Relaxed structures: Fm-3m PbS(100) on I-4 Hg2GeSe4(001)

4 cells of PbS(100) on 2 of Hg2GeSe4(001), with [001] along [010]; the film is strained by −3.6% and −3.6% in the plane and +1.1% along its normal. The learned potential PET-MAD placed the film on the substrate, for up to three pairs of terminations. DFT then relaxed up to 6 Å on each side of the interface, with the rest of the substrate held and the rest of the film rigid, and the same atoms of each slab alone.

The interface (8 Ge, 16 Hg, 32 Pb, 32 S and 32 Se atoms), relaxed in r2SCAN+rVV10:
120
Lattice="0 5.7278 0 -11.4556 0 0 0 0 57.6" pbc="T T F"
Hg -2.869 0 6.549
Se -10.265 1.366 6.674
Se -6.923 4.375 6.669
Se -4.727 1.613 6.798
Se -1.006 4.122 6.801
Hg -8.589 2.868 8.032
Ge -11.277 0.021 8.238
Ge -5.908 5.713 8.235
Hg -2.868 2.866 8.54
Se -1.426 1.017 9.755
Se -7.272 1.161 9.758
Se -9.914 4.573 9.756
Se -4.305 4.714 9.754
Hg -5.728 2.864 11.09
Hg 0 2.864 11.09
Se -9.679 1.368 12.429
Se -3.952 1.368 12.429
Se -7.504 4.359 12.429
Se -1.776 4.359 12.429
Hg -5.728 0 13.922
Hg 0 0 13.922
Ge -8.592 2.864 13.922
Ge -2.864 2.864 13.922
Se -7.096 1.776 15.416
Se -1.368 1.776 15.416
Se -10.087 3.952 15.416
Se -4.359 3.952 15.416
Hg -8.592 0 16.755
Hg -2.864 0 16.755
Se -10.368 1.496 18.094
Se -4.64 1.496 18.094
Se -6.815 4.232 18.094
Se -1.088 4.232 18.094
Ge -5.728 0 19.588
Ge 0 0 19.588
Hg -8.592 2.864 19.588
Hg -2.864 2.864 19.588
Se -7.223 1.088 21.082
Se -1.496 1.088 21.082
Se -9.96 4.64 21.082
Se -4.232 4.64 21.082
Hg -5.716 2.853 22.412
Hg -0.015 2.878 22.413
Se -9.709 1.323 23.741
Se -7.481 4.406 23.738
Se -3.919 1.44 23.768
Se -1.813 4.291 23.769
Ge -8.594 2.865 25.149
Hg -0.262 0.152 25.192
Hg -5.474 5.578 25.186
Ge -2.868 2.866 25.409
Se -6.988 1.856 26.65
Se -10.2 3.874 26.648
Se -1.497 1.656 26.888
Se -4.24 4.078 26.886
Hg -8.593 0 27.065
Pb -2.88 0.019 29.681
S -5.748 0.02 29.945
S -0.011 0.017 29.947
Pb -5.733 2.889 29.886
Pb -0.027 2.876 29.885
Pb -8.609 0.024 30.133
S -8.607 2.883 30.091
S -2.879 2.881 30.076
S -2.882 0.021 32.736
Pb -5.688 0.026 32.818
Pb -0.076 0.017 32.819
S -5.75 2.889 32.786
Pb -2.881 2.885 32.843
S -0.012 2.881 32.786
S -8.609 0.021 32.859
Pb -8.61 2.886 32.891
Pb -8.61 0.022 35.907
S -5.747 0.022 35.907
Pb -2.883 0.022 35.907
S -0.019 0.022 35.907
S -8.61 2.886 35.907
Pb -5.747 2.886 35.907
S -2.883 2.886 35.907
Pb -0.019 2.886 35.907
S -8.61 0.022 38.912
Pb -5.747 0.022 38.912
S -2.883 0.022 38.912
Pb -0.019 0.022 38.912
Pb -8.61 2.886 38.912
S -5.747 2.886 38.912
Pb -2.883 2.886 38.912
S -0.019 2.886 38.912
Pb -8.61 0.022 41.918
S -5.747 0.022 41.918
Pb -2.883 0.022 41.918
S -0.019 0.022 41.918
S -8.61 2.886 41.918
Pb -5.747 2.886 41.918
S -2.883 2.886 41.918
Pb -0.019 2.886 41.918
S -8.61 0.022 44.924
Pb -5.747 0.022 44.924
S -2.883 0.022 44.924
Pb -0.019 0.022 44.924
Pb -8.61 2.886 44.924
S -5.747 2.886 44.924
Pb -2.883 2.886 44.924
S -0.019 2.886 44.924
Pb -8.607 0.021 48.033
Pb -2.879 0.021 48.033
Pb -5.743 2.884 48.033
Pb -0.015 2.884 48.033
S -5.742 0.018 48.119
S -0.014 0.018 48.119
S -8.605 2.882 48.119
S -2.878 2.882 48.119
S -8.606 0.016 50.834
S -2.878 0.016 50.834
S -5.742 2.88 50.834
S -0.015 2.88 50.834
Pb -5.745 0.014 50.955
Pb -0.017 0.014 50.955
Pb -8.609 2.878 50.955
Pb -2.881 2.878 50.955

The strained slab of Fm-3m PbS(100) alone (32 Pb and 32 S atoms), relaxed in r2SCAN+rVV10:
64
Lattice="0 5.7278 0 -11.4556 0 0 0 0 34.56" pbc="T T F"
Pb -8.618 0.023 6.74
Pb -2.89 0.024 6.74
Pb -5.755 2.891 6.743
Pb -0.027 2.886 6.742
S -5.754 0.028 6.866
S -0.025 0.025 6.867
S -8.617 2.889 6.867
S -2.888 2.89 6.866
S -8.615 0.027 9.572
S -2.886 0.025 9.573
S -5.75 2.889 9.573
S -0.024 2.891 9.574
Pb -5.751 0.027 9.663
Pb -0.026 0.03 9.664
Pb -8.616 2.893 9.665
Pb -2.89 2.892 9.664
Pb -8.619 0.031 12.772
S -5.755 0.031 12.772
Pb -2.892 0.031 12.772
S -0.028 0.031 12.772
S -8.619 2.895 12.772
Pb -5.755 2.895 12.772
S -2.892 2.895 12.772
Pb -0.028 2.895 12.772
S -8.619 0.031 15.778
Pb -5.755 0.031 15.778
S -2.892 0.031 15.778
Pb -0.028 0.031 15.778
Pb -8.619 2.895 15.778
S -5.755 2.895 15.778
Pb -2.892 2.895 15.778
S -0.028 2.895 15.778
Pb -8.619 0.031 18.784
S -5.755 0.031 18.784
Pb -2.892 0.031 18.784
S -0.028 0.031 18.784
S -8.619 2.895 18.784
Pb -5.755 2.895 18.784
S -2.892 2.895 18.784
Pb -0.028 2.895 18.784
S -8.619 0.031 21.79
Pb -5.755 0.031 21.79
S -2.892 0.031 21.79
Pb -0.028 0.031 21.79
Pb -8.619 2.895 21.79
S -5.755 2.895 21.79
Pb -2.892 2.895 21.79
S -0.028 2.895 21.79
Pb -8.616 0.03 24.899
Pb -2.888 0.03 24.899
Pb -5.752 2.893 24.899
Pb -0.024 2.893 24.899
S -5.751 0.027 24.985
S -0.023 0.027 24.985
S -8.614 2.891 24.985
S -2.887 2.891 24.985
S -8.615 0.025 27.7
S -2.887 0.025 27.7
S -5.751 2.889 27.7
S -0.024 2.889 27.7
Pb -5.754 0.023 27.82
Pb -0.026 0.023 27.82
Pb -8.618 2.887 27.82
Pb -2.89 2.887 27.82
